Relaxed point defects in Cu2ZnGeTe3S (Cm)

Each is one defect in a periodic cell, named by the atoms that it adds and removes. Nearby atoms may have rearranged, and its site needn't be the most stable one. Unless it was free, the lattice is the bulk crystal's, which may come from another functional.

One Te vacancy (Cu12Ge6S6Te17Zn6), loosely relaxed in r2SCAN+rVV10:
47
Lattice="4.0355 -8.263 -5.7818 4.1492 -8.263 5.7747 -8.1847 -8.263 0.0071" pbc="T T T"
S -0.049 -12.447 -4.477
S 3.963 -8.287 -4.477
Zn -2.287 -16.578 -3.208
Ge -1.905 -12.408 -3.076
Zn 1.903 -12.306 -3.109
Ge 2.232 -7.754 -2.854
Te 2.059 -10.18 -1.588
Te -2.055 -18.584 -1.502
Te -2.142 -14.509 -1.55
Te 6.153 -14.477 -1.483
Te 2.006 -14.437 -1.522
Te -6.162 -10.348 -1.503
Te -2.036 -10.335 -1.512
Te -1.894 -6.239 -1.548
Te 2.041 -18.597 -1.441
Cu 0.057 -23.029 -0.058
Cu 4.041 -10.601 -0.06
Cu -0.038 -18.405 0.027
Cu -0.073 -14.71 -0.046
Cu 4.057 -14.343 -0.037
Cu -4.09 -10.55 -0.042
Cu 0.038 -10.147 -0.049
Cu -3.958 -6.016 -0.025
Cu -0.036 -1.833 -0.02
Cu 4.097 -18.833 0.055
Cu -3.766 -14.258 0.342
Cu -0.242 -6.412 0.33
Te 0.081 -20.742 1.141
Te 4.257 -16.558 1.223
S 4.058 -12.461 1.223
Te 0.079 -12.428 1.158
Te -4.033 -8.29 1.173
Te 4.104 -8.337 1.165
Te 0.139 -4.115 1.154
S -0.014 -16.54 1.295
S -4.072 -12.339 1.339
S -0.03 -8.351 1.334
Zn -2.172 -20.322 2.359
Zn 1.993 -16.563 2.571
Ge -1.864 -16.514 2.687
Ge -5.933 -12.407 2.742
Zn -2.102 -12.367 2.688
Ge 2.235 -12.397 2.688
Ge -1.903 -8.285 2.74
Zn 1.903 -8.282 2.697
Te -1.905 -14.463 4.286
Te 2.078 -10.358 4.298

One Te vacancy (Cu12Ge6S6Te17Zn6), relaxed in HSE06:
47
Lattice="4.0355 -8.263 -5.7818 4.1492 -8.263 5.7747 -8.1847 -8.263 0.0071" pbc="T T T"
S 3.847 -8.271 -4.459
S -0.081 -12.334 -4.358
Ge -1.966 -12.353 -3.069
Zn 1.929 -12.458 -3.02
Ge 2.017 -8.269 -3.043
Zn -2.739 -16.525 -2.841
Te 2.105 -18.427 -1.611
Te 2.091 -14.609 -1.621
Te -1.962 -18.608 -1.538
Te -1.936 -14.436 -1.546
Te 6.136 -14.434 -1.488
Te -6.164 -10.307 -1.486
Te 2.09 -10.322 -1.504
Te -1.969 -6.186 -1.469
Te 2.116 -6.19 -1.528
Te -2.004 -10.326 -1.444
Cu -4.112 -11.034 -0.259
Cu -4.066 -5.522 -0.239
Cu -0.019 -22.926 0.045
Cu 4.072 -18.827 -0.03
Cu 0.113 -18.327 -0.043
Cu 0.132 -14.693 0.003
Cu -3.995 -14.236 -0.015
Cu 4.036 -14.231 -0.019
Cu 4.165 -10.537 -0.007
Cu 0.065 -10.13 0.048
Cu 0.107 -6.442 0.012
Cu -0.041 -1.88 0.038
Te 0.094 -20.626 1.157
Te -3.937 -16.528 1.211
Te 4.114 -16.53 1.16
Te 0.101 -12.432 1.217
Te 0.108 -4.156 1.184
S -0.001 -16.53 1.347
S 4.065 -12.391 1.336
S 0.095 -8.271 1.33
S -4.062 -12.454 1.433
Ge -2.097 -8.264 2.25
Zn 6.046 -12.375 2.647
Ge -1.824 -16.526 2.72
Zn 1.931 -16.523 2.692
Ge -5.972 -12.429 2.701
Ge 2.229 -12.396 2.711
Zn 1.978 -8.252 2.663
Zn -2.073 -12.352 2.813
Te -1.979 -14.52 4.345
Te 2.107 -10.346 4.266

Zn in place of one Ge atom (Cu12Ge5S6Te18Zn7, charge -2), loosely relaxed in r2SCAN+rVV10:
48
Lattice="4.0355 -8.263 -5.7818 4.1492 -8.263 5.7747 -8.1847 -8.263 0.0071" pbc="T T T"
S -4.09 -16.538 -4.517
S -0.058 -12.386 -4.47
Zn -2.248 -16.528 -3.157
Ge -1.912 -12.393 -3.072
Zn 1.872 -12.317 -3.056
Zn 2.248 -8.268 -3.126
Te -2.048 -18.582 -1.483
Te 2.05 -18.59 -1.51
Te -2.047 -14.464 -1.499
Te 6.123 -14.454 -1.484
Te 2.045 -14.444 -1.52
Te -6.117 -10.337 -1.529
Te -2.04 -10.325 -1.486
Te 2.055 -10.291 -1.495
Te -2.039 -6.197 -1.478
Te 2.052 -6.226 -1.512
Cu 0.004 -22.947 -0.009
Cu 4.079 -18.781 0.024
Cu -0.001 -18.37 0.006
Cu 0.004 -14.689 -0.01
Cu 4.057 -14.265 0.024
Cu -4.12 -14.225 -0.011
Cu -4.094 -10.553 0.003
Cu 4.068 -10.569 0.005
Cu 0.019 -10.12 0.002
Cu 0.028 -6.409 0.011
Cu -4.101 -5.964 0.004
Cu 0.031 -1.865 -0.022
Te 0.078 -20.669 1.174
Te -4.023 -16.527 1.155
Te 4.158 -16.527 1.22
Te 0.067 -12.416 1.191
Te -4.009 -8.27 1.176
Te 0.05 -4.13 1.194
S 0 -16.526 1.313
S -4.094 -12.395 1.315
S 4.1 -12.409 1.312
S -0.001 -8.273 1.298
Zn 1.973 -16.522 2.626
Ge -1.87 -16.52 2.698
Zn 6.028 -12.467 2.707
Ge -5.963 -12.39 2.709
Zn -2.151 -12.385 2.66
Ge 2.242 -12.396 2.711
Ge -1.851 -8.257 2.703
Zn 1.94 -8.26 2.661
Te -1.987 -14.448 4.275
Te 2.102 -10.322 4.302

Zn in place of one Ge atom (Cu12Ge5S6Te18Zn7), loosely relaxed in r2SCAN+rVV10:
48
Lattice="4.0355 -8.263 -5.7818 4.1492 -8.263 5.7747 -8.1847 -8.263 0.0071" pbc="T T T"
S 0.044 -12.45 -4.514
S -4.957 -14.673 -3.762
Ge -1.847 -12.317 -3.216
Zn 1.848 -12.409 -3.054
Zn 1.898 -8.152 -2.958
Zn -0.979 -16.41 -2.281
Te -5.867 -10.669 -1.738
Te 2.005 -14.571 -1.632
Te 6.008 -14.481 -1.566
Te -2.295 -14.329 -1.568
Te 2.142 -10.329 -1.593
Te 2.061 -18.668 -1.475
Te -2.195 -18.611 -1.522
Te -1.952 -10.309 -1.546
Te -2.082 -6.225 -1.5
Te 1.839 -6.229 -1.106
Cu 0.143 -2.475 -0.649
Cu -0.081 -17.893 -0.316
Cu -0.143 -14.766 -0.264
Cu -0.132 -22.576 -0.114
Cu 0.112 -10.222 -0.062
Cu 4.122 -18.844 0.016
Cu 3.941 -14.346 -0.037
Cu -3.967 -10.638 0.006
Cu -4.099 -6.046 0.028
Cu 3.982 -10.648 0.095
Cu -4.22 -14.276 0.173
Cu -0.252 -6.346 0.277
Te 0.363 -20.263 0.838
Te 0.035 -12.507 1.115
Te -3.937 -16.616 1.159
Te 4.079 -16.579 1.158
Te -3.912 -8.363 1.178
S 0.13 -8.34 1.183
Te 0.088 -4.057 1.245
S -0.026 -16.396 1.341
S 4.037 -12.535 1.287
S -3.97 -12.417 1.39
Zn 5.987 -12.888 2.535
Zn 1.946 -16.531 2.601
Ge -1.685 -8.426 2.597
Zn 2.023 -8.265 2.587
Ge -1.847 -16.673 2.732
Ge 2.178 -12.458 2.655
Ge -5.856 -12.403 2.698
Zn -2.054 -12.563 2.773
Te 2.049 -10.338 4.213
Te -2.026 -14.665 4.404

Zn in place of one Ge atom (Cu12Ge5S6Te18Zn7, charge -2), relaxed in HSE06:
48
Lattice="4.0355 -8.263 -5.7818 4.1492 -8.263 5.7747 -8.1847 -8.263 0.0071" pbc="T T T"
S -4.083 -16.537 -4.513
S -0.09 -12.387 -4.432
Zn -2.233 -16.525 -3.169
Ge -1.929 -12.393 -3.07
Zn 2.243 -8.267 -3.127
Zn 1.884 -12.299 -3.047
Te 2.043 -14.461 -1.554
Te -6.107 -10.318 -1.557
Te -2.055 -18.595 -1.505
Te 2.051 -18.575 -1.53
Te -2.049 -14.444 -1.517
Te 6.128 -14.432 -1.501
Te -2.04 -10.342 -1.51
Te 2.053 -10.274 -1.494
Te -2.036 -6.179 -1.489
Te 2.051 -6.239 -1.516
Cu 0.024 -22.946 -0.018
Cu 4.083 -18.779 0.025
Cu -0.011 -18.372 0.004
Cu 0.014 -14.694 -0.015
Cu 4.042 -14.275 0.02
Cu -4.135 -14.213 -0.007
Cu -4.087 -10.556 0.004
Cu 4.064 -10.589 0.003
Cu 0.01 -10.124 0.001
Cu 0.037 -6.407 0.017
Cu -4.111 -5.964 0.004
Cu 0.034 -1.864 -0.031
Te 0.102 -20.67 1.183
Te -3.997 -16.533 1.158
Te 4.169 -16.529 1.217
Te 0.091 -12.422 1.198
Te -3.973 -8.269 1.184
Te 0.067 -4.124 1.209
S -0.03 -16.527 1.347
S -0.025 -8.275 1.338
S -4.131 -12.389 1.362
S 4.066 -12.421 1.357
Zn 1.998 -16.515 2.617
Ge -1.884 -16.521 2.693
Zn 6.037 -12.474 2.716
Ge -5.986 -12.387 2.719
Zn -2.139 -12.379 2.655
Ge 2.224 -12.402 2.719
Ge -1.859 -8.261 2.706
Zn 1.962 -8.253 2.662
Te -1.981 -14.462 4.239
Te 2.104 -10.342 4.277

Zn in place of one Ge atom (Cu12Ge5S6Te18Zn7, charge -1, atomic moments summing to 0.8 μB), relaxed in HSE06:
48
Lattice="4.0355 -8.263 -5.7818 4.1492 -8.263 5.7747 -8.1847 -8.263 0.0071" pbc="T T T"
S -4.088 -16.55 -4.507
S -0.098 -12.392 -4.447
Zn -2.242 -16.52 -3.16
Ge -1.935 -12.396 -3.076
Zn 1.866 -12.314 -3.071
Zn 2.211 -8.243 -3.14
Te 2.054 -14.459 -1.561
Te -6.075 -10.319 -1.553
Te -2.06 -18.59 -1.503
Te 2.048 -18.578 -1.525
Te -2.045 -14.445 -1.513
Te 6.149 -14.436 -1.495
Te -2.01 -10.324 -1.532
Te 2.041 -10.299 -1.497
Te -2.017 -6.181 -1.497
Te 2.067 -6.226 -1.516
Cu 0.052 -22.958 -0.016
Cu 4.097 -18.784 0.011
Cu -0.015 -18.381 0.005
Cu 0.024 -14.695 -0.022
Cu 4.057 -14.27 0.007
Cu -4.124 -14.217 -0.003
Cu 4.049 -10.597 -0.008
Cu -4.05 -10.542 0.004
Cu 0.004 -10.142 0.023
Cu 0.051 -6.398 0.019
Cu -4.09 -5.977 0.001
Cu 0.069 -1.867 -0.035
Te 0.098 -20.678 1.18
Te -4 -16.536 1.153
Te 4.154 -16.533 1.201
Te 0.099 -12.432 1.196
Te -3.977 -8.268 1.193
Te 0.066 -4.123 1.209
S -0.042 -16.528 1.339
S -0.016 -8.276 1.329
S -4.128 -12.384 1.351
S 4.072 -12.425 1.351
Zn 1.977 -16.495 2.598
Ge -1.893 -16.515 2.692
Zn 6.032 -12.461 2.708
Ge -5.986 -12.383 2.719
Zn -2.154 -12.362 2.652
Ge 2.231 -12.389 2.72
Ge -1.86 -8.263 2.706
Zn 1.965 -8.25 2.661
Te -1.959 -14.449 4.234
Te 2.126 -10.334 4.281

Zn in place of one Ge atom (Cu12Ge5S6Te18Zn7), loosely relaxed in HSE06:
48
Lattice="4.0355 -8.263 -5.7818 4.1492 -8.263 5.7747 -8.1847 -8.263 0.0071" pbc="T T T"
S -0.096 -12.407 -4.475
S -4.404 -15.837 -3.822
Zn 1.811 -8.716 -3.239
Zn 1.844 -12.447 -3.13
Ge -1.914 -12.321 -3.067
Zn -2.253 -16.382 -2.99
Te 2.264 -6.345 -1.89
Te 2.01 -18.605 -1.592
Te 2.069 -14.515 -1.584
Te -5.981 -10.32 -1.557
Te -2.069 -18.578 -1.524
Te 6.176 -14.416 -1.467
Te 2.068 -10.484 -1.484
Te -2.002 -10.288 -1.487
Te -1.884 -6.204 -1.518
Te -1.974 -14.299 -1.408
Cu 0.077 -2.299 -0.368
Cu -0.019 -18.187 -0.089
Cu -4.189 -14.192 -0.112
Cu 4 -18.831 -0.028
Cu 0.094 -14.66 0.013
Cu 4.07 -14.2 -0.026
Cu 4.1 -10.545 0.019
Cu 0.035 -10.211 0.022
Cu 0.144 -6.495 -0.007
Cu -3.958 -6.002 -0.019
Cu 0.035 -22.838 0.122
Cu -3.996 -10.544 0.089
Te 0.161 -20.476 1.122
Te -4.032 -16.508 1.147
Te 3.976 -16.521 1.065
Te -4.042 -8.255 1.22
Te 0.171 -4.25 1.187
S -4.116 -12.439 1.333
Te 0.097 -12.445 1.275
S 0.02 -8.33 1.315
S -0.094 -16.462 1.374
S 4.069 -12.385 1.352
Zn 1.902 -16.538 2.618
Zn 6.1 -12.356 2.57
Ge -1.943 -16.495 2.705
Zn -2.163 -12.478 2.689
Ge -5.92 -12.391 2.735
Ge 2.246 -12.376 2.734
Ge -1.862 -8.304 2.666
Zn 1.974 -8.211 2.68
Te 2.037 -10.3 4.285
Te -1.954 -14.504 4.362

Ge in place of one Cu atom (Cu11Ge7S6Te18Zn6, charge +3), loosely relaxed in r2SCAN+rVV10:
48
Lattice="4.0355 -8.263 -5.7818 4.1492 -8.263 5.7747 -8.1847 -8.263 0.0071" pbc="T T T"
S -4.106 -16.499 -4.51
S -0.031 -12.399 -4.474
Zn -2.11 -16.507 -3.101
Zn 1.908 -12.388 -3.123
Ge -1.808 -12.422 -3.016
Ge 2.086 -8.244 -3.033
Te 5.981 -14.461 -1.556
Te -2.09 -18.58 -1.485
Te 2.08 -18.585 -1.484
Te -2.027 -14.478 -1.466
Te 2.069 -14.452 -1.508
Te -6.085 -10.361 -1.502
Te -2.043 -10.344 -1.482
Te 2.03 -10.327 -1.5
Te -2.056 -6.21 -1.498
Te 2.021 -6.191 -1.461
Ge 0.03 -22.856 -0.126
Cu -0.016 -18.354 -0.08
Cu 4.109 -18.827 0.012
Cu 0.034 -14.723 0.009
Cu -4.103 -14.248 -0.017
Cu -4.066 -10.587 0.023
Cu 4.043 -10.555 0.004
Cu -0.015 -10.124 0.034
Cu -0.038 -6.393 0.026
Cu 0.045 -1.796 -0.046
Cu 4.04 -14.273 0.085
Cu -4.036 -6.01 0.095
Te -4.034 -16.532 1.146
Te 0.079 -4.091 1.145
Te 4.139 -16.562 1.178
Te 0.082 -12.421 1.157
Te -3.976 -8.311 1.184
Te 0.064 -20.605 1.253
S -0.006 -16.57 1.302
S -4.084 -12.429 1.303
S 4.044 -12.388 1.301
S -0.002 -8.254 1.296
Ge -1.881 -16.625 2.641
Zn -2.156 -12.288 2.607
Zn 1.941 -8.375 2.611
Zn 1.919 -16.554 2.676
Ge 2.21 -12.394 2.715
Zn 5.901 -12.437 2.695
Ge -5.943 -12.316 2.658
Ge -1.831 -8.268 2.716
Te -1.813 -14.445 4.232
Te 2.113 -10.34 4.304

Ge in place of one Cu atom (Cu11Ge7S6Te18Zn6, charge +1), relaxed in r2SCAN+rVV10:
48
Lattice="4.0355 -8.263 -5.7818 4.1492 -8.263 5.7747 -8.1847 -8.263 0.0071" pbc="T T T"
S -0.058 -12.363 -4.426
S 4.075 -8.365 -4.385
Ge -1.953 -12.363 -3.081
Zn 1.884 -12.349 -3.083
Zn -2.135 -16.448 -3.047
Ge 2.18 -8.259 -3.033
Te 2.037 -18.561 -1.483
Te -2.052 -14.393 -1.452
Te 2.071 -14.428 -1.492
Te 6.088 -14.285 -1.475
Te -6.056 -10.337 -1.547
Te -2.051 -10.293 -1.506
Te -2.067 -6.184 -1.502
Te 2.056 -6.164 -1.501
Te -2.057 -18.506 -1.439
Te 2.05 -10.303 -1.446
Cu 4.052 -18.798 0.042
Cu 0.018 -14.679 -0.016
Cu -4.12 -14.216 0.04
Cu -4.076 -10.491 0.025
Cu -0.026 -10.128 0.008
Cu -0.012 -6.448 -0.038
Cu 0.033 -1.95 -0.017
Cu -0.013 -18.484 0.063
Cu 4.04 -14.209 0.083
Cu 4.077 -10.45 0.073
Cu -4.084 -5.934 0.054
Te 0.142 -20.82 1.074
S 0.083 -16.556 1.23
Te 4.21 -16.507 1.173
Te 0.071 -12.411 1.163
Te -4.01 -8.227 1.202
Te 0.055 -4.186 1.168
Te -4.011 -16.458 1.291
S -4.104 -12.342 1.307
S 4.098 -12.338 1.32
S -0.028 -8.271 1.29
Zn 1.979 -16.514 2.645
Zn 6.12 -12.413 2.56
Zn -2.159 -12.307 2.63
Ge -1.702 -16.492 2.65
Ge 2.234 -12.39 2.685
Ge -5.961 -12.249 2.681
Ge -1.86 -8.237 2.724
Zn 1.794 -8.185 2.73
Te -1.924 -14.405 4.264
Te 2.051 -10.342 4.295
Ge -4.082 -16.135 4.681

Ge in place of one Cu atom (Cu11Ge7S6Te18Zn6, charge +2, atomic moments summing to 0.7 μB), loosely relaxed in r2SCAN+rVV10:
48
Lattice="4.0355 -8.263 -5.7818 4.1492 -8.263 5.7747 -8.1847 -8.263 0.0071" pbc="T T T"
S -0.036 -12.417 -4.474
S 4.015 -8.453 -4.336
Zn 1.901 -12.409 -3.11
Zn -2.151 -16.562 -3.05
Ge -1.843 -12.42 -3.038
Ge 2.1 -8.328 -2.988
Te 6.049 -14.441 -1.578
Te 2.076 -18.583 -1.507
Te -2.039 -14.476 -1.477
Te 2.076 -14.467 -1.483
Te -6.131 -10.33 -1.489
Te -2.055 -10.338 -1.496
Te -2.022 -6.217 -1.482
Te 2.042 -6.214 -1.486
Te -2.071 -18.616 -1.448
Te 2.007 -10.381 -1.44
Ge 0.095 -22.948 -0.052
Cu 0.009 -18.29 -0.081
Cu 4.099 -18.84 0.013
Cu 0.019 -14.714 -0.012
Cu -4.102 -14.257 -0.014
Cu -4.091 -10.558 -0.003
Cu 4.055 -10.574 0.023
Cu -0.047 -10.129 0.032
Cu 0.004 -6.434 0.018
Cu -0.009 -1.871 -0.034
Cu 4.089 -14.276 0.068
Cu -4.046 -6.016 0.058
Te -4.028 -16.541 1.143
Te 0.075 -20.546 1.221
Te 4.168 -16.57 1.179
Te 0.081 -12.427 1.152
Te -4.021 -8.302 1.189
Te 0.067 -4.148 1.153
S 0.004 -16.533 1.313
S -4.108 -12.409 1.266
S 4.067 -12.411 1.319
S -0.012 -8.278 1.303
Ge -5.951 -12.323 2.65
Zn -2.173 -12.262 2.557
Zn 1.939 -8.34 2.619
Ge -1.873 -16.584 2.651
Zn 1.947 -16.535 2.665
Ge 2.215 -12.415 2.714
Zn 5.962 -12.426 2.687
Ge -1.852 -8.255 2.708
Te -1.789 -14.382 4.136
Te 2.091 -10.344 4.283

Ge in place of one Cu atom (Cu11Ge7S6Te18Zn6, charge +2, atomic moments summing to 0.7 μB), relaxed in HSE06:
48
Lattice="4.0355 -8.263 -5.7818 4.1492 -8.263 5.7747 -8.1847 -8.263 0.0071" pbc="T T T"
S -0.06 -12.42 -4.438
S 3.996 -8.395 -4.335
Zn -2.123 -16.544 -3.059
Zn 1.916 -12.397 -3.103
Ge -1.847 -12.433 -3.036
Ge 2.091 -8.326 -2.994
Te 6.06 -14.424 -1.595
Te -2.077 -18.624 -1.473
Te 2.082 -18.556 -1.516
Te -2.026 -14.46 -1.485
Te 2.089 -14.476 -1.51
Te -2.057 -10.364 -1.53
Te 2.007 -10.36 -1.456
Te -6.124 -10.318 -1.508
Te -2.042 -6.199 -1.499
Te 2.038 -6.237 -1.504
Ge 0.092 -22.937 -0.075
Cu 0.004 -18.298 -0.082
Cu 4.106 -18.845 0.014
Cu 0.041 -14.725 -0.01
Cu -4.109 -14.248 -0.016
Cu -4.079 -10.564 -0.005
Cu 4.054 -10.579 0.023
Cu -0.058 -10.127 0.031
Cu 0.001 -6.436 0.013
Cu -0.012 -1.86 -0.027
Cu 4.082 -14.28 0.064
Cu -4.066 -6.018 0.059
Te -4.004 -16.538 1.149
Te 0.095 -20.578 1.233
Te 4.192 -16.573 1.184
Te 0.105 -12.436 1.155
Te -3.981 -8.305 1.195
Te 0.092 -4.146 1.163
S -4.129 -12.409 1.313
S 4.028 -12.415 1.348
S -0.034 -8.276 1.339
S -0.024 -16.545 1.352
Zn -2.144 -12.241 2.555
Zn 1.955 -8.363 2.617
Ge -1.893 -16.591 2.654
Zn 1.966 -16.529 2.666
Ge 2.192 -12.42 2.717
Zn 5.94 -12.431 2.7
Ge -5.965 -12.315 2.653
Ge -1.859 -8.252 2.714
Te -1.803 -14.405 4.116
Te 2.096 -10.373 4.269

Ge in place of one Cu atom (Cu11Ge7S6Te18Zn6, charge +1), relaxed in HSE06:
48
Lattice="4.0355 -8.263 -5.7818 4.1492 -8.263 5.7747 -8.1847 -8.263 0.0071" pbc="T T T"
S -0.083 -12.366 -4.389
S 4.048 -8.325 -4.386
Zn -2.129 -16.437 -3.055
Ge -1.971 -12.366 -3.084
Zn 1.899 -12.339 -3.084
Ge 2.171 -8.251 -3.039
Te -6.065 -10.314 -1.562
Te -2.057 -18.525 -1.469
Te 2.037 -18.537 -1.491
Te -2.045 -14.372 -1.465
Te 2.084 -14.44 -1.516
Te 6.096 -14.278 -1.496
Te -2.056 -10.311 -1.533
Te 2.053 -10.277 -1.468
Te -2.077 -6.16 -1.518
Te 2.055 -6.178 -1.522
Cu 4.065 -18.813 0.034
Cu 0.036 -14.685 -0.023
Cu -4.127 -14.228 0.041
Cu -4.071 -10.501 0.022
Cu -0.039 -10.129 0.004
Cu -0.012 -6.447 -0.042
Cu 0.029 -1.953 -0.002
Cu -0.022 -18.493 0.067
Cu 4.04 -14.213 0.087
Cu 4.086 -10.455 0.069
Cu -4.095 -5.937 0.06
Te 0.167 -20.846 1.062
Te 4.242 -16.52 1.171
Te 0.099 -12.417 1.174
Te -3.985 -8.235 1.204
Te 0.087 -4.188 1.184
S 0.06 -16.557 1.271
Te -3.983 -16.464 1.325
S -4.128 -12.35 1.34
S -0.074 -8.269 1.321
S 4.074 -12.341 1.357
Zn 2.009 -16.505 2.646
Zn 6.141 -12.415 2.558
Zn -2.143 -12.283 2.632
Ge -1.715 -16.5 2.662
Ge 2.221 -12.387 2.693
Ge -5.969 -12.251 2.682
Ge -1.885 -8.237 2.73
Zn 1.781 -8.201 2.727
Te -1.933 -14.42 4.242
Te 2.071 -10.352 4.279
Ge -4.089 -16.107 4.682

Ge in place of one Cu atom (Cu11Ge7S6Te18Zn6, charge +3), relaxed in HSE06:
48
Lattice="4.0355 -8.263 -5.7818 4.1492 -8.263 5.7747 -8.1847 -8.263 0.0071" pbc="T T T"
S -4.143 -16.434 -4.512
S -0.047 -12.407 -4.44
Zn -2.074 -16.495 -3.123
Zn 1.936 -12.377 -3.125
Ge -1.797 -12.444 -3.008
Ge 2.053 -8.217 -3.042
Te 6.013 -14.45 -1.56
Te -2.099 -18.582 -1.516
Te 2.08 -18.554 -1.481
Te -2.01 -14.472 -1.476
Te 2.087 -14.457 -1.536
Te -6.077 -10.358 -1.515
Te -2.04 -10.373 -1.526
Te 2.043 -10.289 -1.543
Te -2.08 -6.198 -1.511
Te 2.018 -6.202 -1.47
Ge 0.026 -22.837 -0.115
Cu -0.034 -18.351 -0.083
Cu 4.119 -18.837 0.01
Cu 0.06 -14.726 0.007
Cu -4.101 -14.238 -0.021
Cu -4.045 -10.602 0.019
Cu 4.042 -10.553 -0.002
Cu -0.017 -10.12 0.016
Cu -0.049 -6.403 0.021
Cu 0.051 -1.781 -0.042
Cu 4.034 -14.269 0.083
Cu -4.052 -6.018 0.1
Te 4.153 -16.562 1.17
Te -4.015 -16.528 1.151
Te 0.09 -12.427 1.164
Te -3.93 -8.324 1.177
Te 0.123 -4.097 1.15
Te 0.081 -20.623 1.283
S -0.04 -16.57 1.341
S 3.993 -12.385 1.327
S -0.025 -8.26 1.334
S -4.099 -12.433 1.354
Ge -1.903 -16.646 2.645
Zn -2.126 -12.258 2.617
Zn 1.953 -8.412 2.608
Zn 1.934 -16.542 2.674
Ge 2.174 -12.41 2.718
Zn 5.858 -12.44 2.711
Ge -5.947 -12.305 2.663
Ge -1.841 -8.265 2.725
Te -1.842 -14.486 4.226
Te 2.122 -10.38 4.293

One interstitial S atom (Cu12Ge6S7Te18Zn6, charge -2), loosely relaxed in r2SCAN+rVV10:
49
Lattice="4.0355 -8.263 -5.7818 4.1492 -8.263 5.7747 -8.1847 -8.263 0.0071" pbc="T T T"
S -0.071 -12.447 -4.476
S -4.016 -16.516 -4.412
Zn 1.898 -12.349 -3.16
Ge -1.91 -12.361 -3.088
Ge 2.296 -8.21 -2.998
Zn -2.207 -16.536 -2.942
Te 2.032 -18.588 -1.454
Te 6.226 -14.593 -1.503
Te 2.109 -14.416 -1.531
Te 1.987 -10.351 -1.491
Te -6.131 -10.263 -1.514
Te 1.985 -6.046 -1.464
Te -1.926 -14.364 -1.415
Te -2.028 -10.332 -1.446
Te -2.03 -6.257 -1.359
Te -2.18 -18.574 -1.247
Cu -4.103 -13.58 -0.241
Cu 4.156 -14.438 -0.053
Cu -0.016 -18.333 0.039
Cu -4.12 -10.537 -0.044
Cu -4.157 -6.049 0.029
Cu 0.078 -22.95 0.053
Cu 4.004 -18.845 0.102
Cu 0.157 -14.643 0.063
Cu -0.022 -10.142 0.085
Cu 0.021 -6.386 0.134
Cu 0.084 -1.824 0.075
Te -3.815 -16.133 0.214
Cu 3.826 -10.844 0.171
Te 0.056 -20.653 1.193
Te 4.247 -16.604 1.274
S 0.349 -16.501 1.297
Te 0.132 -12.398 1.277
Te -4.11 -8.296 1.253
Te 0.162 -4.114 1.291
S 4.072 -12.705 1.378
S -0.113 -8.283 1.357
S -4.031 -12.209 1.466
S 3.52 -9.361 1.956
Ge -1.821 -16.529 2.33
Zn 6 -12.3 2.677
Zn 2.096 -16.525 2.753
Ge 2.27 -12.476 2.829
Zn -2.089 -12.425 2.771
Zn 1.662 -8.434 2.813
Ge -1.959 -8.265 2.75
Ge -5.89 -12.375 2.886
Te -1.985 -14.532 4.227
Te 2.073 -10.47 4.533

One interstitial S atom (Cu12Ge6S7Te18Zn6), loosely relaxed in r2SCAN+rVV10:
49
Lattice="4.0355 -8.263 -5.7818 4.1492 -8.263 5.7747 -8.1847 -8.263 0.0071" pbc="T T T"
S -0.062 -12.437 -4.472
S 4.064 -8.304 -4.444
Zn 1.91 -12.389 -3.161
Ge -1.908 -12.382 -3.114
Zn -2.254 -16.603 -3.006
Ge 2.228 -8.292 -3.045
Te 6.219 -14.563 -1.567
Te -6.231 -10.274 -1.599
Te 1.989 -18.595 -1.496
Te 2.09 -14.463 -1.545
Te -1.964 -14.419 -1.53
Te -2.092 -10.364 -1.491
Te 1.967 -10.367 -1.509
Te -2.038 -6.276 -1.417
Te 2.062 -6.215 -1.445
Te -2.175 -18.636 -1.321
Cu 4.156 -14.404 -0.091
Cu -4.073 -13.836 -0.134
Cu -4.211 -10.496 -0.099
Cu 0.027 -23 0.026
Cu -0.03 -18.377 0.02
Cu 0.101 -14.693 -0.007
Cu -0.082 -10.172 0.025
Cu -4.106 -6.023 0.037
Cu -0.047 -1.86 0.016
Cu 3.971 -18.882 0.053
Cu 3.837 -10.808 0.116
Cu 0.013 -6.437 0.061
Te -3.317 -16.116 0.779
Te 0.065 -20.702 1.167
Te 4.257 -16.612 1.17
Te 0.079 -12.438 1.201
Te -4.148 -8.291 1.208
Te 0.123 -4.147 1.179
S 0.288 -16.534 1.288
S 4.063 -12.689 1.349
S -0.178 -8.315 1.297
S -4.116 -12.219 1.371
S 3.44 -9.389 1.927
Zn 2.135 -16.559 2.709
Ge -1.544 -16.442 2.665
Zn -2.153 -12.396 2.666
Zn 6.016 -12.435 2.66
Zn 1.6 -8.364 2.734
Ge -2.001 -8.283 2.704
Ge 2.224 -12.509 2.757
Ge -5.964 -12.383 2.784
Te -1.962 -14.447 4.297
Te 1.995 -10.486 4.418

One interstitial S atom (Cu12Ge6S7Te18Zn6), relaxed in HSE06:
49
Lattice="4.0355 -8.263 -5.7818 4.1492 -8.263 5.7747 -8.1847 -8.263 0.0071" pbc="T T T"
S -0.09 -12.435 -4.434
S 4.039 -8.301 -4.406
Zn 1.931 -12.383 -3.178
Ge -1.921 -12.383 -3.102
Zn -2.244 -16.6 -2.998
Ge 2.214 -8.292 -3.045
Te 2.08 -14.471 -1.571
Te 6.212 -14.527 -1.577
Te -6.241 -10.249 -1.628
Te 1.982 -18.573 -1.505
Te -1.97 -14.407 -1.54
Te -2.088 -10.384 -1.501
Te 1.964 -10.357 -1.54
Te 2.069 -6.237 -1.47
Te -2.036 -6.257 -1.433
Te -2.183 -18.653 -1.34
Cu 4.137 -14.39 -0.087
Cu -4.076 -13.845 -0.119
Cu -4.224 -10.51 -0.1
Cu 0.041 -23.004 0.018
Cu 3.964 -18.886 0.049
Cu -0.047 -18.377 0.026
Cu 0.097 -14.702 -0.009
Cu -0.074 -10.167 0.025
Cu -4.106 -6.023 0.045
Cu -0.061 -1.846 0.001
Cu 3.841 -10.841 0.088
Cu 0.023 -6.44 0.056
Te -3.271 -16.152 0.774
Te 0.1 -20.704 1.173
Te 4.284 -16.61 1.175
Te 0.111 -12.442 1.205
Te -4.13 -8.298 1.221
Te 0.157 -4.143 1.168
S 0.261 -16.535 1.336
S -0.208 -8.311 1.331
S 4.042 -12.683 1.405
S -4.14 -12.228 1.414
S 3.454 -9.369 1.886
Zn 2.151 -16.559 2.713
Ge -1.562 -16.438 2.676
Zn -2.125 -12.385 2.667
Zn 6.044 -12.433 2.662
Zn 1.612 -8.358 2.741
Ge -2.017 -8.284 2.711
Ge 2.205 -12.509 2.765
Ge -5.98 -12.379 2.781
Te -1.947 -14.458 4.276
Te 1.992 -10.5 4.384
